Relaxed point defects in CsNbTeO6 (P312)

Each is one defect in a periodic cell, named by the atoms that it adds and removes. Nearby atoms may have rearranged, and its site needn't be the most stable one. Unless it was free, the lattice is the bulk crystal's, which may come from another functional.

One O vacancy (Cs8Nb8O47Te8), relaxed in HSE06:
71
Lattice="5.3097 9.1966 0 5.3097 -9.1966 0 0 0 -13.504" pbc="T T T"
Cs 2.681 -4.394 -13.452
O 4.19 2.148 -11.694
O 6.778 -6.398 -11.408
O 7.03 2.786 -11.415
O 4.869 4.812 -11.417
O 7.48 0.027 -11.317
O 6.846 -2.666 -11.215
O 9.571 1.777 -11.246
O 4.714 -4.441 -11.1
O 4.402 7.493 -11.103
O 1.659 -2.58 -10.978
O 4.238 -1.762 -10.798
Nb 5.314 3.086 -10.52
Te 2.604 1.604 -10.393
Te 7.959 1.549 -10.254
Nb 5.297 -6.095 -10.104
Nb 8.009 -1.489 -10.106
Te 5.34 6.135 -10.102
Te 5.402 -3.042 -10.006
Nb 2.741 -1.804 -9.418
O 6.315 1.759 -9.327
O 3.729 2.651 -9.303
O 5.813 4.536 -9.186
O 6.431 -7.231 -9.078
O 6.068 -4.559 -9.067
O 8.471 0.097 -9.063
O 8.917 2.799 -9.132
O 3.699 6.312 -9.115
O 6.423 -1.837 -8.928
O 2.968 -0.2 -8.716
O 6.251 7.129 -8.7
O 3.939 -3.019 -8.628
Cs 5.348 -9.067 -6.775
Cs 5.362 0.146 -6.79
Cs 2.773 4.468 -6.815
Cs 7.775 4.364 -6.69
O 4.726 -4.573 -4.461
O 6.875 -2.841 -4.506
O 4.302 -1.848 -4.498
O 2.11 0.043 -4.486
O 7.411 0.038 -4.483
O 9.489 1.818 -4.459
O 6.885 6.369 -4.47
O 4.307 7.321 -4.511
O 4.207 1.824 -4.42
O 1.612 2.743 -4.448
O 6.906 2.724 -4.398
O 4.78 4.607 -4.423
Nb 7.967 -1.56 -3.481
Nb 5.283 -6.141 -3.359
Te 5.305 -3.078 -3.402
Nb 2.662 -1.537 -3.436
Te 2.636 1.525 -3.364
Te 5.316 6.12 -3.376
Te 7.947 1.511 -3.344
Nb 5.29 3.053 -3.249
O 5.837 -4.564 -2.294
O 3.754 -2.771 -2.308
O 6.344 -1.867 -2.339
O 3.183 0.026 -2.295
O 8.501 0.001 -2.311
O 1.063 1.776 -2.286
O 3.747 6.42 -2.315
O 6.335 7.351 -2.314
O 6.385 1.762 -2.232
O 3.634 2.74 -2.237
O 8.973 2.717 -2.249
O 5.846 4.645 -2.235
Cs 10.493 -0.004 -0.06
Cs 7.949 -4.538 -0.021
Cs 5.342 -0.157 0
